Relaxed structures from a DFT study of the solute Ag on the (100) surface of Cu (Fm-3m); unreconstructed, with the step along [011], on the vicinal (9 -1 1) surface with terraces 11.4 Å wide, one Ag per 7.6 Å of step

They can include metastable forms, forms that only their symmetry keeps from distorting, and reference structures, such as a clean host or a free molecule. Many lattices were held, and may come from another functional.

A slab (1 Ag and 80 Cu atoms), relaxed in PBEsol with the first 39 atoms held:
81
Lattice="7.5721 0 0 3.786 11.4974 0 0 0 24.2" pbc="T T F"
Cu 1.262 2.078 5.507
Cu 3.786 2.078 5.507
Cu 6.31 2.078 5.507
Cu 3.786 4.571 5.898
Cu 6.31 4.571 5.898
Cu 8.834 4.571 5.898
Cu 3.786 7.065 6.29
Cu 6.31 7.065 6.29
Cu 8.834 7.065 6.29
Cu 3.786 9.558 6.682
Cu 6.31 9.558 6.682
Cu 8.834 9.558 6.682
Cu 2.524 0.554 7.074
Cu 5.048 0.554 7.074
Cu 7.572 0.554 7.074
Cu 2.524 3.048 7.466
Cu 5.048 3.048 7.466
Cu 7.572 3.048 7.466
Cu 2.524 5.541 7.857
Cu 5.048 5.541 7.857
Cu 7.572 5.541 7.857
Cu 5.048 8.034 8.249
Cu 7.572 8.034 8.249
Cu 10.096 8.034 8.249
Cu 5.048 10.528 8.641
Cu 7.572 10.528 8.641
Cu 10.096 10.528 8.641
Cu 1.262 1.524 9.033
Cu 3.786 1.524 9.033
Cu 6.31 1.524 9.033
Cu 3.786 4.017 9.425
Cu 6.31 4.017 9.425
Cu 8.834 4.017 9.425
Cu 3.786 6.511 9.816
Cu 6.31 6.511 9.816
Cu 8.834 6.511 9.816
Cu 3.786 9.004 10.208
Cu 6.31 9.004 10.208
Cu 8.834 9.004 10.208
Cu 2.524 0.002 10.603
Cu 5.049 0 10.604
Cu 7.571 0 10.604
Cu 2.524 2.486 11.006
Cu 5.045 2.483 11.002
Cu 7.575 2.483 11.002
Cu 2.524 4.976 11.393
Cu 5.042 4.976 11.387
Cu 7.578 4.976 11.387
Cu 2.524 7.477 11.781
Cu 5.045 7.478 11.776
Cu 7.575 7.478 11.776
Cu 5.048 9.976 12.172
Cu 7.572 9.976 12.172
Cu 10.096 9.984 12.18
Cu 1.259 0.941 12.585
Cu 3.789 0.941 12.585
Cu 6.31 0.949 12.593
Cu 6.31 3.445 12.946
Cu 1.268 3.446 12.976
Cu 3.78 3.446 12.976
Cu 6.31 5.953 13.323
Cu 3.78 5.946 13.352
Cu 8.84 5.946 13.352
Cu 6.31 8.44 13.722
Cu 3.788 8.459 13.72
Cu 8.832 8.459 13.72
Cu 6.31 10.936 14.18
Cu 3.794 10.983 14.194
Cu 8.826 10.983 14.194
Cu 2.524 1.867 14.493
Cu 5.048 1.958 14.501
Cu 7.572 1.958 14.501
Cu 5.097 4.436 14.858
Cu 7.523 4.436 14.858
Ag 2.524 4.388 15.161
Cu 5.047 6.906 15.242
Cu 7.573 6.906 15.242
Cu 2.524 6.996 15.26
Cu 5.044 9.359 15.598
Cu 7.576 9.359 15.598
Cu 10.096 9.419 15.592

A slab (1 Ag and 80 Cu atoms), relaxed in PBEsol with the first 39 atoms held:
81
Lattice="7.5721 0 0 3.786 11.4974 0 0 0 24.2" pbc="T T F"
Cu 1.262 2.078 5.507
Cu 3.786 2.078 5.507
Cu 6.31 2.078 5.507
Cu 3.786 4.571 5.898
Cu 6.31 4.571 5.898
Cu 8.834 4.571 5.898
Cu 3.786 7.065 6.29
Cu 6.31 7.065 6.29
Cu 8.834 7.065 6.29
Cu 3.786 9.558 6.682
Cu 6.31 9.558 6.682
Cu 8.834 9.558 6.682
Cu 2.524 0.554 7.074
Cu 5.048 0.554 7.074
Cu 7.572 0.554 7.074
Cu 2.524 3.048 7.466
Cu 5.048 3.048 7.466
Cu 7.572 3.048 7.466
Cu 2.524 5.541 7.857
Cu 5.048 5.541 7.857
Cu 7.572 5.541 7.857
Cu 5.048 8.034 8.249
Cu 7.572 8.034 8.249
Cu 10.096 8.034 8.249
Cu 5.048 10.528 8.641
Cu 7.572 10.528 8.641
Cu 10.096 10.528 8.641
Cu 1.262 1.524 9.033
Cu 3.786 1.524 9.033
Cu 6.31 1.524 9.033
Cu 3.786 4.017 9.425
Cu 6.31 4.017 9.425
Cu 8.834 4.017 9.425
Cu 3.786 6.511 9.816
Cu 6.31 6.511 9.816
Cu 8.834 6.511 9.816
Cu 3.786 9.004 10.208
Cu 6.31 9.004 10.208
Cu 8.834 9.004 10.208
Cu 2.526 0 10.608
Cu 5.048 0.004 10.613
Cu 7.57 0 10.608
Cu 2.522 2.484 10.997
Cu 5.048 2.491 11
Cu 7.574 2.484 10.997
Cu 2.521 4.985 11.376
Cu 5.048 4.992 11.376
Cu 7.575 4.985 11.376
Cu 2.52 7.489 11.78
Cu 5.048 7.488 11.775
Cu 7.576 7.489 11.78
Cu 5.048 9.973 12.176
Cu 7.575 9.984 12.19
Cu 10.093 9.984 12.19
Cu 1.262 0.938 12.59
Cu 3.782 0.973 12.588
Cu 6.314 0.973 12.588
Cu 3.781 3.479 12.941
Cu 6.315 3.479 12.941
Cu 1.262 3.437 12.953
Cu 8.834 5.928 13.33
Cu 3.784 5.961 13.326
Cu 6.312 5.961 13.326
Cu 3.782 8.447 13.727
Cu 6.314 8.447 13.727
Cu 8.834 8.426 13.752
Cu 3.824 10.947 14.203
Cu 6.272 10.947 14.203
Ag 8.834 11.069 14.436
Cu 2.529 1.935 14.492
Cu 7.567 1.935 14.492
Cu 5.048 2.107 14.513
Cu 2.527 4.403 14.854
Cu 7.569 4.403 14.854
Cu 5.048 4.51 14.865
Cu 2.525 6.849 15.246
Cu 7.571 6.849 15.246
Cu 5.048 6.94 15.253
Cu 5.048 9.358 15.623
Cu 7.528 9.246 15.672
Cu 10.141 9.246 15.672

A slab (1 Ag and 80 Cu atoms), relaxed in PBEsol with the first 39 atoms held:
81
Lattice="7.5721 0 0 3.786 11.4974 0 0 0 24.2" pbc="T T F"
Cu 1.262 2.078 5.507
Cu 3.786 2.078 5.507
Cu 6.31 2.078 5.507
Cu 3.786 4.571 5.898
Cu 6.31 4.571 5.898
Cu 8.834 4.571 5.898
Cu 3.786 7.065 6.29
Cu 6.31 7.065 6.29
Cu 8.834 7.065 6.29
Cu 3.786 9.558 6.682
Cu 6.31 9.558 6.682
Cu 8.834 9.558 6.682
Cu 2.524 0.554 7.074
Cu 5.048 0.554 7.074
Cu 7.572 0.554 7.074
Cu 2.524 3.048 7.466
Cu 5.048 3.048 7.466
Cu 7.572 3.048 7.466
Cu 2.524 5.541 7.857
Cu 5.048 5.541 7.857
Cu 7.572 5.541 7.857
Cu 5.048 8.034 8.249
Cu 7.572 8.034 8.249
Cu 10.096 8.034 8.249
Cu 5.048 10.528 8.641
Cu 7.572 10.528 8.641
Cu 10.096 10.528 8.641
Cu 1.262 1.524 9.033
Cu 3.786 1.524 9.033
Cu 6.31 1.524 9.033
Cu 3.786 4.017 9.425
Cu 6.31 4.017 9.425
Cu 8.834 4.017 9.425
Cu 3.786 6.511 9.816
Cu 6.31 6.511 9.816
Cu 8.834 6.511 9.816
Cu 3.786 9.004 10.208
Cu 6.31 9.004 10.208
Cu 8.834 9.004 10.208
Cu -0.001 0 10.606
Cu 5.049 0 10.606
Cu 6.31 11.496 10.607
Cu 2.524 2.483 11
Cu 5.05 2.483 11
Cu 7.57 2.483 11
Cu 2.524 4.982 11.382
Cu 5.049 4.979 11.382
Cu 7.571 4.979 11.382
Cu 2.524 7.486 11.783
Cu 5.044 7.483 11.778
Cu 7.576 7.483 11.778
Cu 5.044 9.978 12.181
Cu 7.576 9.978 12.181
Cu 10.096 9.979 12.186
Cu 6.31 0.948 12.593
Cu 1.259 0.95 12.587
Cu 3.789 0.95 12.587
Cu 1.26 3.45 12.953
Cu 3.788 3.45 12.953
Cu 6.31 3.452 12.959
Cu 3.788 5.947 13.332
Cu 6.31 5.949 13.336
Cu 8.832 5.947 13.332
Cu 6.31 8.445 13.709
Cu 3.779 8.453 13.742
Cu 8.842 8.453 13.742
Cu 3.793 10.977 14.192
Cu 6.31 10.982 14.177
Cu 8.827 10.977 14.192
Cu 2.524 1.95 14.491
Cu 5.048 1.958 14.497
Cu 7.572 1.958 14.497
Cu 2.524 4.414 14.851
Cu 5.047 4.44 14.858
Cu 7.573 4.44 14.858
Cu 2.524 6.851 15.241
Cu 5.048 6.919 15.243
Cu 7.572 6.919 15.243
Cu 5.095 9.381 15.595
Cu 7.525 9.381 15.595
Ag 10.096 9.379 15.884

A slab (1 Ag and 81 Cu atoms), relaxed in PBEsol with the first 39 atoms held:
82
Lattice="7.5721 0 0 3.786 11.4974 0 0 0 24.2" pbc="T T F"
Cu 1.262 2.078 5.507
Cu 3.786 2.078 5.507
Cu 6.31 2.078 5.507
Cu 3.786 4.571 5.898
Cu 6.31 4.571 5.898
Cu 8.834 4.571 5.898
Cu 3.786 7.065 6.29
Cu 6.31 7.065 6.29
Cu 8.834 7.065 6.29
Cu 3.786 9.558 6.682
Cu 6.31 9.558 6.682
Cu 8.834 9.558 6.682
Cu 2.524 0.554 7.074
Cu 5.048 0.554 7.074
Cu 7.572 0.554 7.074
Cu 2.524 3.048 7.466
Cu 5.048 3.048 7.466
Cu 7.572 3.048 7.466
Cu 2.524 5.541 7.857
Cu 5.048 5.541 7.857
Cu 7.572 5.541 7.857
Cu 5.048 8.034 8.249
Cu 7.572 8.034 8.249
Cu 10.096 8.034 8.249
Cu 5.048 10.528 8.641
Cu 7.572 10.528 8.641
Cu 10.096 10.528 8.641
Cu 1.262 1.524 9.033
Cu 3.786 1.524 9.033
Cu 6.31 1.524 9.033
Cu 3.786 4.017 9.425
Cu 6.31 4.017 9.425
Cu 8.834 4.017 9.425
Cu 3.786 6.511 9.816
Cu 6.31 6.511 9.816
Cu 8.834 6.511 9.816
Cu 3.786 9.004 10.208
Cu 6.31 9.004 10.208
Cu 8.834 9.004 10.208
Cu 0.003 -0.001 10.602
Cu 2.524 0 10.603
Cu 5.045 -0.001 10.602
Cu 2.524 2.486 11.002
Cu 5.047 2.487 11.003
Cu 7.573 2.487 11.003
Cu 2.524 4.973 11.386
Cu 5.048 4.98 11.385
Cu 7.572 4.98 11.385
Cu 2.524 7.475 11.772
Cu 5.051 7.482 11.776
Cu 7.569 7.482 11.776
Cu 5.047 9.982 12.184
Cu 7.573 9.982 12.184
Cu 10.096 9.978 12.182
Cu 1.263 0.954 12.585
Cu 3.785 0.954 12.585
Cu 6.31 0.955 12.574
Cu 1.257 3.447 12.967
Cu 3.791 3.447 12.967
Cu 6.31 3.451 12.964
Cu 3.787 5.943 13.336
Cu 8.833 5.943 13.336
Cu 6.31 5.954 13.338
Cu 3.785 8.439 13.721
Cu 8.835 8.439 13.721
Cu 6.31 8.459 13.736
Cu 3.811 10.958 14.172
Cu 6.31 10.974 14.195
Cu 8.809 10.958 14.172
Cu 2.524 1.953 14.498
Cu 5.041 1.962 14.527
Cu 7.579 1.962 14.527
Cu 2.524 4.431 14.861
Cu 5.049 4.444 14.866
Cu 7.571 4.444 14.866
Cu 2.524 6.906 15.24
Cu 5.046 6.922 15.244
Cu 7.574 6.922 15.244
Cu 5.042 9.381 15.615
Cu 7.578 9.381 15.615
Cu 10.096 9.35 15.619
Ag 6.31 0.388 16.199

A slab (1 Ag and 81 Cu atoms), relaxed in PBEsol with the first 39 atoms held:
82
Lattice="7.5721 0 0 3.786 11.4974 0 0 0 24.2" pbc="T T F"
Cu 1.262 2.078 5.507
Cu 3.786 2.078 5.507
Cu 6.31 2.078 5.507
Cu 3.786 4.571 5.898
Cu 6.31 4.571 5.898
Cu 8.834 4.571 5.898
Cu 3.786 7.065 6.29
Cu 6.31 7.065 6.29
Cu 8.834 7.065 6.29
Cu 3.786 9.558 6.682
Cu 6.31 9.558 6.682
Cu 8.834 9.558 6.682
Cu 2.524 0.554 7.074
Cu 5.048 0.554 7.074
Cu 7.572 0.554 7.074
Cu 2.524 3.048 7.466
Cu 5.048 3.048 7.466
Cu 7.572 3.048 7.466
Cu 2.524 5.541 7.857
Cu 5.048 5.541 7.857
Cu 7.572 5.541 7.857
Cu 5.048 8.034 8.249
Cu 7.572 8.034 8.249
Cu 10.096 8.034 8.249
Cu 5.048 10.528 8.641
Cu 7.572 10.528 8.641
Cu 10.096 10.528 8.641
Cu 1.262 1.524 9.033
Cu 3.786 1.524 9.033
Cu 6.31 1.524 9.033
Cu 3.786 4.017 9.425
Cu 6.31 4.017 9.425
Cu 8.834 4.017 9.425
Cu 3.786 6.511 9.816
Cu 6.31 6.511 9.816
Cu 8.834 6.511 9.816
Cu 3.786 9.004 10.208
Cu 6.31 9.004 10.208
Cu 8.834 9.004 10.208
Cu 5.048 0.002 10.613
Cu 3.785 11.494 10.603
Cu 6.311 11.494 10.603
Cu 2.526 2.479 11.003
Cu 5.048 2.482 10.998
Cu 7.57 2.479 11.003
Cu 2.526 4.98 11.383
Cu 5.048 4.98 11.378
Cu 7.57 4.98 11.383
Cu 2.525 7.482 11.774
Cu 5.048 7.473 11.78
Cu 7.571 7.482 11.774
Cu 5.048 9.976 12.18
Cu 7.572 9.981 12.182
Cu 10.096 9.981 12.182
Cu 1.262 0.945 12.587
Cu 3.782 0.95 12.596
Cu 6.314 0.95 12.596
Cu 1.262 3.453 12.947
Cu 3.784 3.451 12.954
Cu 6.312 3.451 12.954
Cu 3.781 5.938 13.339
Cu 6.316 5.938 13.339
Cu 8.834 5.947 13.333
Cu 3.788 8.442 13.721
Cu 6.309 8.442 13.721
Cu 8.834 8.451 13.719
Cu 3.788 10.962 14.196
Cu 6.308 10.962 14.196
Cu 8.834 10.978 14.201
Cu 2.545 1.93 14.512
Cu 7.551 1.93 14.512
Cu 5.048 1.957 14.497
Cu 2.542 4.449 14.893
Cu 5.048 4.43 14.859
Cu 7.554 4.449 14.893
Cu 2.524 6.919 15.242
Cu 5.048 6.898 15.242
Cu 7.572 6.919 15.242
Cu 5.048 9.354 15.597
Cu 7.573 9.368 15.595
Cu 10.095 9.368 15.595
Ag 1.262 2.909 16.494
